Relaxed structures from a DFT study of these cases:
- interstitial O in RhSi (P213)
- off-center O on Si's site in RhSi (P213)
- off-center O on Rh's site in RhSi (P213)

They can include metastable forms and reference structures, such as a clean host or a free molecule. Learned potentials proposed many of the starting structures, and made any amorphous part.

A periodic cell (ORh108Si108), relaxed in r2SCAN:
217
Lattice="14.0495 0 0 0 14.0495 0 0 0 14.0495" pbc="T T T"
Rh 0.847 0.616 0.548
Rh 5.41 0.712 0.714
Si 1.568 3.068 0.726
Si 6.282 3.076 0.743
Si 10.958 3.127 0.733
Rh 5.399 5.39 0.715
Rh 10.057 5.426 0.708
Rh 0.793 5.468 0.7
Si 1.631 7.778 0.734
Si 6.284 7.762 0.742
Si 10.955 7.777 0.729
Rh 0.727 10.071 0.704
Rh 5.408 10.079 0.718
Rh 10.082 10.086 0.717
Si 1.643 12.395 0.732
Si 6.295 12.449 0.742
Rh 10.156 0.746 0.762
Si 10.963 12.414 0.751
Si 12.495 0.498 1.351
Rh 13.245 3.366 1.456
Si 3.112 0.714 1.568
Si 7.779 0.741 1.612
Rh 3.959 3.057 1.625
Rh 8.648 3.064 1.622
Si 3.077 5.403 1.599
Si 7.754 5.428 1.605
Si 12.397 5.515 1.567
Rh 3.974 7.731 1.629
Rh 8.642 7.747 1.626
Rh 13.339 7.744 1.623
Si 3.096 10.093 1.602
Si 7.766 10.109 1.608
Si 12.449 10.084 1.599
Rh 3.979 12.414 1.628
Rh 8.674 12.438 1.633
Rh 13.355 12.378 1.635
O 13.246 1.473 2.547
Si 0.891 1.527 2.921
Rh 10.985 8.65 3.05
Si 5.428 1.6 3.074
Si 10.078 1.594 3.115
Rh 1.535 3.883 3.067
Rh 6.305 3.964 3.057
Rh 10.975 4.004 3.07
Si 0.736 6.28 3.069
Si 5.417 6.276 3.077
Si 10.092 6.302 3.089
Rh 1.633 8.647 3.059
Rh 6.307 8.646 3.061
Si 0.75 10.944 3.092
Si 5.427 10.96 3.082
Si 10.108 10.962 3.093
Rh 1.632 13.304 3.067
Rh 6.317 13.329 3.057
Rh 11.014 13.319 3.099
Si 3.925 3.937 3.929
Rh 3.039 6.273 3.944
Si 3.943 8.608 3.944
Si 8.622 8.625 3.946
Si 13.316 8.62 3.947
Si 3.954 13.295 3.943
Rh 3.075 1.612 3.959
Rh 7.733 1.635 3.97
Si 8.613 3.941 3.952
Si 13.255 3.984 3.986
Rh 7.731 6.311 3.971
Rh 12.407 6.341 3.986
Rh 3.067 10.98 3.969
Rh 7.741 10.987 3.962
Rh 12.418 10.955 3.99
Si 13.287 13.214 4.019
Si 8.614 13.297 3.957
Rh 12.181 1.713 4.267
Rh 0.672 0.701 5.359
Rh 5.4 0.707 5.398
Si 1.564 3.058 5.416
Si 6.268 3.08 5.421
Rh 0.72 5.41 5.393
Rh 5.385 5.394 5.391
Rh 10.062 5.418 5.408
Si 1.603 7.758 5.419
Si 6.276 7.758 5.42
Si 10.963 7.774 5.434
Rh 0.721 10.073 5.403
Rh 5.397 10.077 5.397
Rh 10.074 10.072 5.405
Si 1.606 12.442 5.425
Si 6.283 12.438 5.428
Rh 9.968 0.632 5.455
Si 10.896 3.146 5.509
Si 10.95 12.431 5.451
Si 3.07 0.736 6.269
Si 7.726 0.745 6.311
Rh 3.957 3.045 6.297
Rh 8.62 3.068 6.33
Si 3.075 5.413 6.277
Si 7.742 5.433 6.288
Si 12.447 5.428 6.299
Rh 3.96 7.73 6.294
Rh 8.641 7.74 6.315
Rh 13.337 7.739 6.322
Si 3.084 10.099 6.282
Si 7.751 10.095 6.285
Si 12.445 10.088 6.297
Rh 3.968 12.419 6.307
Rh 8.621 12.382 6.344
Rh 13.342 12.396 6.343
Si 12.455 0.724 6.376
Rh 13.381 3.093 6.385
Rh 1.65 3.982 7.744
Rh 6.298 3.971 7.74
Rh 1.632 8.647 7.738
Rh 6.301 8.646 7.734
Rh 10.984 8.651 7.748
Rh 1.63 13.339 7.727
Si 0.747 1.6 7.757
Si 5.413 1.602 7.763
Si 10.074 1.585 7.784
Rh 10.964 3.979 7.763
Si 0.744 6.285 7.766
Si 5.415 6.283 7.761
Si 10.095 6.299 7.777
Si 0.746 10.955 7.766
Si 5.425 10.963 7.764
Si 10.099 10.957 7.775
Rh 6.303 13.332 7.75
Rh 10.989 13.317 7.758
Rh 3.061 1.618 8.644
Si 3.945 3.94 8.622
Si 8.605 3.951 8.645
Si 13.301 3.964 8.642
Rh 3.066 6.314 8.648
Si 3.949 8.622 8.62
Si 8.619 8.629 8.632
Si 13.31 8.628 8.627
Rh 3.061 10.987 8.64
Si 3.947 13.305 8.624
Si 8.617 13.303 8.641
Si 13.306 13.307 8.639
Rh 7.725 1.63 8.664
Rh 12.403 1.632 8.66
Rh 7.727 6.316 8.654
Rh 12.415 6.316 8.656
Rh 7.732 10.982 8.666
Rh 12.418 10.982 8.655
Rh 0.711 0.719 10.063
Rh 5.404 0.717 10.084
Rh 10.078 0.713 10.095
Si 1.611 3.091 10.092
Si 6.283 3.084 10.111
Si 10.956 3.084 10.113
Rh 0.719 5.409 10.076
Rh 5.404 5.398 10.082
Rh 10.069 5.41 10.085
Si 1.61 7.766 10.099
Si 6.285 7.766 10.108
Si 10.964 7.771 10.111
Rh 0.722 10.082 10.075
Rh 5.407 10.076 10.079
Rh 10.08 10.086 10.09
Si 1.607 12.435 10.073
Si 6.296 12.45 10.11
Si 10.966 12.448 10.118
Si 3.097 0.745 10.95
Si 7.768 0.741 10.979
Si 12.455 0.746 10.968
Rh 3.971 3.067 10.977
Rh 8.644 3.056 11
Rh 13.34 3.074 10.98
Si 3.09 5.429 10.959
Si 7.758 5.426 10.973
Si 12.442 5.439 10.962
Rh 3.974 7.745 10.983
Rh 8.647 7.745 10.995
Rh 13.341 7.753 10.984
Si 3.095 10.103 10.955
Si 7.767 10.11 10.977
Si 12.45 10.105 10.966
Rh 3.997 12.403 10.976
Rh 8.658 12.425 11.008
Rh 13.329 12.419 10.972
Rh 1.689 13.296 12.336
Si 0.775 1.612 12.396
Si 5.438 1.605 12.444
Rh 1.636 3.982 12.408
Rh 6.314 3.958 12.429
Rh 10.98 3.978 12.408
Si 0.755 6.303 12.435
Si 5.427 6.283 12.442
Si 10.095 6.298 12.441
Rh 1.643 8.656 12.412
Rh 6.315 8.655 12.424
Rh 10.988 8.67 12.417
Si 0.763 10.962 12.429
Si 5.441 10.969 12.447
Rh 6.325 13.341 12.427
Rh 11.005 13.346 12.44
Si 10.115 1.609 12.458
Si 10.11 10.977 12.453
Si 13.31 4.041 13.24
Si 13.369 13.28 13.249
Rh 3.09 1.643 13.302
Rh 12.458 1.657 13.325
Si 3.951 3.948 13.304
Si 8.626 3.947 13.313
Rh 3.083 6.314 13.312
Rh 7.729 6.316 13.33
Rh 12.413 6.353 13.305
Si 3.959 8.622 13.306
Si 8.624 8.632 13.31
Si 13.319 8.64 13.296
Rh 3.082 10.982 13.329
Rh 7.747 11.004 13.348
Rh 12.439 11 13.331
Si 3.962 13.303 13.292
Si 8.649 13.322 13.327
Rh 7.767 1.615 13.354

A periodic cell (ORh108Si107), relaxed in r2SCAN:
216
Lattice="14.0495 0 0 0 14.0495 0 0 0 14.0495" pbc="T T T"
Rh 0.656 0.671 0.618
Rh 5.365 0.712 0.726
Rh 10.063 0.71 0.7
Si 6.27 3.083 0.741
Si 10.958 3.095 0.729
Rh 0.705 5.39 0.709
Rh 5.393 5.403 0.714
Rh 10.062 5.414 0.691
Si 1.595 7.762 0.74
Si 6.278 7.765 0.74
Si 10.963 7.76 0.731
Rh 0.714 10.082 0.706
Rh 5.395 10.079 0.712
Rh 10.08 10.078 0.708
Si 10.962 12.448 0.726
Si 1.599 12.454 0.739
Si 6.27 12.453 0.739
Si 1.543 3.013 0.818
Si 7.747 0.742 1.595
Si 3.009 0.82 1.646
Si 12.437 0.798 1.575
Rh 3.973 3.066 1.638
Rh 8.644 3.06 1.611
Rh 13.302 3.064 1.591
Si 3.071 5.42 1.603
Si 7.758 5.43 1.595
Si 12.447 5.424 1.592
Rh 3.964 7.736 1.629
Rh 8.643 7.744 1.623
Rh 13.333 7.736 1.623
Si 3.077 10.099 1.598
Si 7.757 10.105 1.595
Si 12.445 10.086 1.585
Rh 3.963 12.395 1.635
Rh 8.647 12.418 1.622
Rh 13.318 12.382 1.639
Rh 1.638 4.009 3.038
Rh 10.973 4.027 3.011
Rh 10.987 8.639 3.049
Rh 1.721 13.352 3.018
Rh 10.973 13.35 3.031
Si 5.418 1.599 3.09
Si 10.069 1.614 3.066
Rh 6.315 3.979 3.055
Si 0.738 6.275 3.083
Si 5.418 6.288 3.083
Si 10.097 6.297 3.081
Rh 1.628 8.657 3.052
Rh 6.304 8.655 3.055
Si 0.752 10.985 3.087
Si 5.418 10.967 3.086
Si 10.092 10.954 3.071
Rh 6.307 13.333 3.054
O 0.07 0.486 3.647
Si 3.938 3.94 3.947
Si 13.35 3.902 3.891
Si 8.626 3.956 3.929
Si 3.941 8.628 3.945
Si 8.624 8.627 3.94
Si 13.317 8.612 3.937
Si 3.969 13.317 3.943
Si 8.608 13.307 3.94
Rh 3.149 1.624 4.012
Rh 7.733 1.641 3.962
Rh 12.266 1.732 4.011
Rh 3.055 6.322 3.982
Rh 7.736 6.322 3.97
Rh 12.43 6.305 3.972
Rh 3.053 11.005 3.991
Rh 7.736 10.989 3.964
Rh 12.403 10.955 3.964
Si 13.132 13.233 3.961
Rh 5.438 0.704 5.434
Rh 10.031 0.68 5.403
Si 1.599 3.065 5.36
Si 6.297 3.093 5.425
Si 10.954 3.107 5.423
Rh 0.715 5.396 5.4
Rh 5.401 5.404 5.395
Rh 10.079 5.404 5.395
Si 1.6 7.765 5.423
Si 6.282 7.766 5.424
Si 10.972 7.764 5.419
Rh 0.715 10.077 5.403
Rh 5.396 10.081 5.4
Rh 10.079 10.079 5.396
Si 6.292 12.441 5.432
Si 10.932 12.444 5.42
Si 1.628 12.441 5.46
Rh 0.85 0.757 5.591
Rh 13.326 12.481 6.245
Si 7.764 0.747 6.3
Si 3.14 0.764 6.335
Si 12.431 0.764 6.288
Rh 13.339 3.048 6.315
Rh 4.006 3.069 6.327
Rh 8.661 3.065 6.309
Si 3.084 5.415 6.282
Si 7.765 5.43 6.284
Si 12.456 5.418 6.271
Rh 3.969 7.74 6.315
Rh 8.656 7.741 6.311
Rh 13.335 7.737 6.307
Si 3.087 10.103 6.293
Si 7.762 10.1 6.285
Si 12.457 10.102 6.287
Rh 3.988 12.422 6.33
Rh 8.636 12.405 6.323
Rh 1.638 3.973 7.729
Rh 6.325 3.981 7.746
Rh 11.003 3.974 7.734
Rh 1.627 8.647 7.738
Rh 6.311 8.652 7.739
Rh 11 8.656 7.738
Rh 10.994 13.329 7.734
Si 0.783 1.634 7.792
Si 5.438 1.606 7.781
Si 10.107 1.599 7.759
Si 0.74 6.279 7.761
Si 5.423 6.286 7.766
Si 10.11 6.288 7.763
Si 0.741 10.965 7.753
Si 5.429 10.963 7.775
Si 10.108 10.967 7.763
Rh 1.645 13.293 7.775
Rh 6.318 13.327 7.763
Si 8.631 3.946 8.628
Si 13.319 3.942 8.619
Si 3.947 3.953 8.632
Rh 12.423 6.31 8.649
Si 3.944 8.623 8.629
Si 8.63 8.628 8.625
Si 13.314 8.622 8.622
Rh 12.439 11.006 8.623
Si 3.957 13.304 8.646
Si 8.627 13.306 8.63
Si 13.317 13.315 8.619
Rh 3.081 1.635 8.676
Rh 7.745 1.633 8.655
Rh 12.417 1.628 8.655
Rh 3.056 6.312 8.657
Rh 7.741 6.319 8.655
Rh 3.065 10.982 8.659
Rh 7.744 10.984 8.661
Rh 0.717 0.716 10.072
Rh 5.404 0.719 10.095
Rh 10.075 0.709 10.075
Si 1.61 3.09 10.111
Si 6.286 3.087 10.112
Si 10.968 3.082 10.103
Rh 0.718 5.396 10.08
Rh 5.398 5.401 10.082
Rh 10.078 5.399 10.072
Si 1.601 7.762 10.106
Si 6.284 7.764 10.109
Si 10.972 7.765 10.101
Rh 0.709 10.079 10.074
Rh 5.402 10.076 10.086
Rh 10.091 10.085 10.075
Si 1.603 12.433 10.114
Si 6.288 12.446 10.115
Si 10.97 12.447 10.1
Si 3.087 0.743 10.982
Si 7.763 0.742 10.973
Si 12.449 0.742 10.961
Rh 3.973 3.063 11.005
Rh 8.653 3.056 10.994
Rh 13.339 3.061 10.984
Si 3.078 5.42 10.974
Si 7.764 5.425 10.967
Si 12.45 5.423 10.962
Rh 3.967 7.737 10.997
Rh 8.656 7.744 10.99
Rh 13.335 7.738 10.99
Si 3.083 10.103 10.97
Si 7.768 10.103 10.971
Si 12.448 10.106 10.956
Rh 3.981 12.415 11
Rh 8.652 12.421 10.995
Rh 13.33 12.421 10.987
Si 0.742 1.603 12.437
Si 10.094 1.601 12.437
Rh 1.627 3.959 12.434
Rh 6.306 3.974 12.425
Rh 10.99 3.98 12.407
Si 0.741 6.278 12.447
Si 5.416 6.284 12.45
Si 10.105 6.289 12.44
Rh 1.626 8.651 12.417
Rh 6.307 8.652 12.422
Rh 10.991 8.651 12.416
Si 0.741 10.966 12.441
Si 10.103 10.966 12.443
Rh 1.644 13.322 12.401
Rh 6.307 13.337 12.43
Rh 10.989 13.333 12.415
Si 5.41 1.604 12.464
Si 5.422 10.967 12.452
Rh 3.045 1.637 13.349
Rh 7.726 1.63 13.337
Rh 12.392 1.646 13.307
Si 3.929 3.942 13.324
Si 8.62 3.948 13.302
Si 13.31 3.94 13.304
Rh 3.045 6.311 13.339
Rh 7.731 6.318 13.327
Rh 12.426 6.312 13.328
Si 3.939 8.624 13.311
Si 8.623 8.628 13.305
Si 13.311 8.625 13.304
Rh 3.053 10.988 13.334
Rh 7.737 10.993 13.335
Rh 12.418 10.984 13.32
Si 3.933 13.31 13.327
Si 8.618 13.309 13.307
Si 13.292 13.297 13.299

A periodic cell (ORh107Si108), relaxed in r2SCAN:
216
Lattice="14.0495 0 0 0 14.0495 0 0 0 14.0495" pbc="T T T"
Rh 10.092 0.717 0.718
Rh 5.365 0.756 0.734
Si 10.979 3.082 0.742
Rh 0.707 5.398 0.718
Rh 10.087 5.398 0.718
Rh 5.485 5.475 0.717
Si 1.605 7.766 0.74
Si 6.309 7.791 0.738
Si 10.975 7.77 0.742
Rh 0.72 10.08 0.722
Rh 5.409 10.083 0.71
Rh 10.085 10.082 0.715
Si 6.29 12.448 0.738
Si 1.619 12.458 0.74
Si 10.977 12.453 0.742
Rh 0.793 0.769 0.75
Si 6.298 3.037 0.804
Si 1.621 3.141 0.753
O 3.342 3.683 1
Si 3.095 5.404 1.542
Si 3.146 0.727 1.646
Si 7.778 0.744 1.613
Si 12.473 0.75 1.602
Rh 8.671 3.053 1.643
Rh 13.321 3.065 1.631
Si 7.779 5.428 1.603
Si 12.442 5.428 1.606
Rh 8.66 7.742 1.625
Rh 13.335 7.74 1.631
Rh 3.973 7.753 1.618
Si 3.084 10.096 1.601
Si 7.77 10.111 1.604
Si 12.455 10.114 1.605
Rh 3.985 12.404 1.63
Rh 8.662 12.423 1.633
Rh 13.357 12.45 1.616
Si 5.349 1.676 3.008
Rh 6.269 3.949 3.023
Rh 6.311 13.354 3.034
Si 0.77 1.627 3.078
Si 10.112 1.6 3.089
Rh 1.549 3.966 3.143
Rh 10.991 3.973 3.068
Si 0.731 6.279 3.091
Si 5.42 6.255 3.056
Si 10.104 6.288 3.087
Rh 1.63 8.63 3.067
Rh 6.317 8.647 3.058
Rh 10.994 8.658 3.06
Si 0.746 10.959 3.077
Si 5.431 10.963 3.083
Si 10.111 10.973 3.083
Rh 1.636 13.319 3.07
Rh 11.005 13.34 3.053
Rh 3.076 1.66 3.927
Si 8.626 3.945 3.949
Rh 3.092 6.232 3.914
Si 3.943 8.601 3.933
Si 8.625 8.625 3.944
Si 13.309 8.626 3.947
Si 3.954 13.297 3.939
Si 8.617 13.322 3.941
Si 13.32 13.315 3.942
Rh 7.72 1.649 3.97
Rh 12.427 1.626 3.975
Si 3.987 3.879 3.956
Si 13.283 3.945 3.967
Rh 7.733 6.293 3.967
Rh 12.414 6.314 3.979
Rh 3.059 10.982 3.966
Rh 7.735 10.999 3.969
Rh 12.43 10.999 3.962
Rh 0.732 0.716 5.392
Rh 5.375 0.713 5.379
Rh 10.075 0.714 5.393
Si 1.597 3.08 5.438
Si 6.281 3.071 5.436
Si 10.964 3.079 5.428
Rh 0.709 5.431 5.426
Rh 5.412 5.389 5.413
Rh 10.076 5.4 5.407
Si 1.607 7.747 5.409
Si 6.284 7.754 5.418
Si 10.963 7.769 5.425
Rh 0.715 10.076 5.394
Rh 5.394 10.069 5.392
Rh 10.079 10.086 5.396
Si 1.608 12.442 5.423
Si 6.282 12.458 5.41
Si 10.968 12.451 5.419
Si 3.08 0.734 6.284
Si 7.752 0.743 6.275
Si 12.449 0.739 6.283
Rh 3.971 3.04 6.329
Rh 8.652 3.05 6.32
Rh 13.333 3.059 6.318
Si 3.081 5.406 6.274
Si 7.765 5.416 6.291
Si 12.441 5.43 6.298
Rh 3.958 7.717 6.283
Rh 8.647 7.739 6.307
Rh 13.329 7.74 6.318
Si 3.084 10.097 6.28
Si 7.76 10.107 6.282
Si 12.447 10.108 6.282
Rh 3.975 12.413 6.31
Rh 8.648 12.427 6.306
Rh 13.335 12.425 6.305
Rh 1.627 3.965 7.745
Rh 10.992 3.969 7.743
Rh 1.636 8.648 7.732
Rh 6.304 8.644 7.734
Rh 10.988 8.654 7.739
Rh 1.625 13.326 7.735
Rh 6.311 13.34 7.734
Rh 10.988 13.337 7.738
Si 0.737 1.596 7.763
Si 5.424 1.594 7.77
Si 10.101 1.6 7.769
Rh 6.307 3.965 7.75
Si 0.742 6.292 7.777
Si 5.418 6.278 7.773
Si 10.1 6.285 7.771
Si 0.739 10.961 7.758
Si 5.424 10.964 7.76
Si 10.104 10.971 7.762
Rh 3.052 1.615 8.65
Si 3.942 3.941 8.637
Si 8.622 3.941 8.635
Si 13.304 3.942 8.634
Si 3.946 8.619 8.618
Si 8.623 8.627 8.624
Si 13.307 8.626 8.624
Rh 7.738 10.995 8.647
Rh 12.421 10.994 8.647
Si 3.946 13.305 8.622
Si 8.623 13.314 8.626
Si 13.306 13.307 8.621
Rh 7.734 1.631 8.664
Rh 12.416 1.623 8.653
Rh 3.063 6.305 8.653
Rh 7.735 6.309 8.657
Rh 12.413 6.314 8.661
Rh 3.056 10.99 8.65
Rh 0.71 0.705 10.072
Rh 5.399 0.708 10.086
Rh 10.076 0.721 10.088
Si 1.596 3.078 10.101
Si 6.275 3.082 10.131
Si 10.96 3.078 10.113
Rh 0.711 5.401 10.079
Rh 5.409 5.395 10.103
Rh 10.073 5.389 10.084
Si 1.605 7.762 10.104
Si 6.289 7.765 10.107
Si 10.966 7.767 10.106
Rh 0.711 10.071 10.072
Rh 5.402 10.08 10.074
Rh 10.081 10.086 10.079
Si 1.595 12.435 10.1
Si 6.286 12.45 10.108
Si 10.966 12.451 10.105
Si 3.079 0.716 10.941
Si 7.759 0.741 10.979
Si 12.448 0.736 10.968
Rh 3.959 3.052 10.98
Rh 8.625 3.067 11.016
Rh 13.334 3.052 10.993
Si 3.082 5.42 10.967
Si 7.75 5.418 10.985
Si 12.446 5.419 10.97
Rh 3.973 7.739 10.992
Rh 8.659 7.745 10.993
Rh 13.334 7.74 10.992
Si 3.083 10.099 10.963
Si 7.767 10.111 10.964
Si 12.448 10.109 10.966
Rh 3.966 12.415 10.991
Rh 8.649 12.427 10.994
Rh 13.334 12.415 10.987
Si 0.746 1.592 12.439
Rh 1.627 3.965 12.415
Rh 10.994 3.961 12.427
Si 0.739 6.286 12.447
Si 10.119 6.283 12.441
Rh 1.624 8.653 12.419
Rh 6.32 8.661 12.418
Rh 11.003 8.661 12.419
Si 0.733 10.955 12.449
Si 5.429 10.97 12.445
Si 10.113 10.975 12.447
Rh 1.594 13.306 12.417
Rh 6.309 13.341 12.44
Rh 10.998 13.339 12.423
Si 5.398 1.605 12.478
Si 10.115 1.606 12.454
Rh 6.255 3.933 12.501
Si 5.432 6.294 12.454
Rh 3.058 1.54 13.257
Rh 7.755 1.613 13.344
Rh 12.444 1.616 13.338
Si 3.884 3.93 13.329
Si 8.616 3.944 13.327
Si 13.309 3.943 13.313
Rh 3.06 6.317 13.335
Rh 7.768 6.315 13.302
Rh 12.421 6.314 13.332
Si 3.947 8.632 13.304
Si 8.639 8.633 13.303
Si 13.312 8.628 13.313
Rh 3.059 10.988 13.335
Rh 7.749 10.998 13.333
Rh 12.426 11.001 13.344
Si 3.945 13.295 13.305
Si 8.632 13.309 13.316
Si 13.327 13.324 13.315

A periodic cell (ORh107Si108), relaxed in r2SCAN:
216
Lattice="14.0495 0 0 0 14.0495 0 0 0 14.0495" pbc="T T T"
Rh 0.67 0.675 0.713
Rh 10.089 0.704 0.718
Rh 5.368 0.795 0.747
Si 1.458 3.024 0.732
Si 10.966 3.084 0.734
Rh 0.697 5.388 0.709
Rh 10.084 5.404 0.719
Si 1.602 7.786 0.717
Si 6.342 7.786 0.748
Si 10.977 7.773 0.738
Rh 0.721 10.086 0.721
Rh 5.403 10.077 0.714
Rh 10.082 10.084 0.711
Si 1.615 12.449 0.747
Si 10.97 12.442 0.745
Si 6.28 12.462 0.74
Si 6.379 3.056 0.822
Rh 5.59 5.497 0.779
O 3.828 4.072 1.001
Si 2.977 5.468 1.531
Si 7.783 0.744 1.619
Si 12.435 0.729 1.61
Rh 13.283 3.054 1.633
Si 12.43 5.435 1.604
Si 7.816 5.451 1.638
Rh 3.981 7.711 1.607
Rh 13.345 7.739 1.623
Rh 8.672 7.754 1.637
Si 3.092 10.097 1.598
Si 7.765 10.114 1.603
Si 12.45 10.103 1.601
Rh 3.982 12.424 1.626
Rh 8.655 12.421 1.634
Rh 13.331 12.409 1.638
Si 3.134 0.793 1.651
Rh 8.698 3.049 1.657
Si 5.369 1.7 3.022
Rh 1.601 3.922 3.029
Rh 6.31 13.363 3.034
Si 0.746 1.595 3.066
Si 10.114 1.593 3.102
Rh 6.327 3.956 3.071
Rh 10.995 3.978 3.077
Si 0.737 6.267 3.079
Si 5.451 6.272 3.09
Si 10.116 6.296 3.098
Rh 1.645 8.626 3.058
Rh 6.317 8.656 3.062
Rh 11.003 8.661 3.06
Si 0.749 10.958 3.079
Si 5.427 10.972 3.081
Si 10.107 10.968 3.087
Rh 1.643 13.336 3.053
Rh 10.995 13.329 3.067
Rh 3.075 1.671 3.924
Si 4.01 3.88 3.939
Rh 3.101 6.217 3.903
Si 3.949 8.598 3.929
Si 13.32 8.622 3.943
Si 3.953 13.304 3.937
Si 8.618 13.318 3.947
Si 13.317 13.304 3.943
Rh 7.743 1.635 3.982
Rh 12.426 1.619 3.978
Si 8.654 3.941 3.969
Si 13.295 3.937 3.954
Rh 7.757 6.31 3.991
Rh 12.425 6.314 3.973
Si 8.631 8.636 3.953
Rh 3.059 10.988 3.959
Rh 7.733 11.001 3.972
Rh 12.429 10.987 3.976
Rh 0.734 0.712 5.388
Rh 5.376 0.717 5.376
Rh 10.083 0.71 5.408
Si 1.604 3.075 5.416
Si 6.289 3.068 5.445
Si 10.97 3.077 5.434
Rh 0.726 5.389 5.376
Rh 5.421 5.398 5.427
Rh 10.09 5.404 5.418
Si 1.617 7.74 5.4
Si 6.288 7.761 5.424
Si 10.973 7.769 5.428
Rh 0.723 10.071 5.391
Rh 5.393 10.073 5.393
Rh 10.082 10.085 5.403
Si 1.613 12.444 5.418
Si 10.969 12.445 5.428
Si 6.281 12.461 5.413
Si 3.082 0.735 6.284
Si 7.753 0.74 6.283
Si 12.454 0.735 6.288
Rh 3.973 3.04 6.32
Rh 8.655 3.051 6.327
Rh 13.339 3.055 6.312
Si 3.089 5.399 6.267
Si 7.773 5.419 6.302
Si 12.454 5.422 6.292
Rh 3.954 7.716 6.278
Rh 8.654 7.746 6.319
Rh 13.352 7.724 6.31
Si 3.086 10.099 6.277
Si 7.759 10.108 6.286
Si 12.458 10.101 6.284
Rh 3.974 12.417 6.309
Rh 8.645 12.427 6.311
Rh 13.343 12.425 6.306
Rh 1.628 3.966 7.737
Rh 10.994 3.964 7.746
Rh 1.641 8.646 7.729
Rh 6.298 8.646 7.738
Rh 10.997 8.652 7.739
Rh 1.63 13.328 7.737
Rh 6.303 13.343 7.74
Rh 10.989 13.332 7.743
Si 0.74 1.597 7.761
Si 5.421 1.595 7.775
Si 10.101 1.598 7.772
Rh 6.304 3.96 7.754
Si 0.747 6.281 7.766
Si 5.417 6.279 7.777
Si 10.104 6.286 7.773
Si 0.745 10.961 7.755
Si 5.422 10.966 7.763
Si 10.103 10.969 7.764
Si 3.943 3.939 8.635
Si 8.619 3.941 8.639
Si 13.307 3.94 8.627
Rh 3.062 6.302 8.649
Si 3.947 8.62 8.619
Si 8.621 8.632 8.626
Si 13.315 8.624 8.617
Rh 7.734 10.996 8.649
Rh 12.425 10.993 8.642
Si 3.944 13.308 8.629
Si 8.619 13.313 8.629
Si 13.308 13.307 8.621
Rh 3.052 1.624 8.653
Rh 7.731 1.628 8.666
Rh 12.419 1.621 8.651
Rh 7.73 6.308 8.658
Rh 12.423 6.308 8.653
Rh 3.06 10.991 8.65
Rh 0.709 0.707 10.07
Rh 5.39 0.715 10.099
Rh 10.07 0.719 10.088
Si 1.592 3.076 10.104
Si 6.272 3.08 10.139
Si 10.954 3.077 10.108
Rh 0.715 5.396 10.081
Rh 5.398 5.385 10.104
Rh 10.071 5.393 10.081
Si 1.606 7.766 10.1
Si 6.286 7.764 10.108
Si 10.964 7.766 10.1
Rh 0.708 10.08 10.066
Rh 5.404 10.083 10.083
Rh 10.081 10.091 10.08
Si 1.598 12.438 10.1
Si 10.961 12.447 10.104
Si 6.28 12.455 10.114
Si 3.074 0.733 10.965
Si 7.75 0.742 10.981
Si 12.441 0.734 10.963
Rh 3.948 3.04 11.004
Rh 8.619 3.068 11.014
Rh 13.329 3.052 10.986
Si 3.075 5.426 10.965
Si 7.746 5.416 10.981
Si 12.442 5.421 10.961
Rh 3.978 7.745 10.986
Rh 13.331 7.741 10.984
Rh 8.652 7.755 10.978
Si 3.086 10.108 10.963
Si 7.761 10.11 10.967
Si 12.447 10.108 10.96
Rh 3.969 12.42 10.999
Rh 8.635 12.431 10.997
Rh 13.332 12.42 10.989
Si 0.723 1.582 12.434
Si 10.105 1.6 12.448
Rh 1.613 3.959 12.426
Rh 10.988 3.966 12.419
Si 0.724 6.29 12.432
Si 10.115 6.289 12.432
Rh 6.316 8.647 12.428
Rh 1.614 8.681 12.399
Rh 10.995 8.657 12.415
Si 0.734 10.974 12.448
Si 5.424 10.971 12.45
Si 10.102 10.971 12.445
Rh 1.624 13.336 12.411
Rh 10.988 13.329 12.419
Si 5.373 1.621 12.506
Rh 6.237 3.932 12.52
Si 5.418 6.27 12.47
Rh 6.291 13.359 12.455
Rh 7.762 1.617 13.341
Rh 12.414 1.623 13.326
Si 8.623 3.946 13.318
Si 13.29 3.941 13.298
Si 3.866 3.966 13.323
Rh 7.79 6.305 13.285
Rh 12.422 6.315 13.329
Rh 3.025 6.36 13.287
Si 3.947 8.639 13.302
Si 8.631 8.632 13.305
Si 13.31 8.634 13.302
Rh 3.058 10.998 13.338
Rh 7.735 11 13.334
Rh 12.423 10.991 13.334
Si 3.929 13.327 13.326
Si 8.623 13.308 13.318
Si 13.299 13.3 13.303
Rh 2.995 1.631 13.403
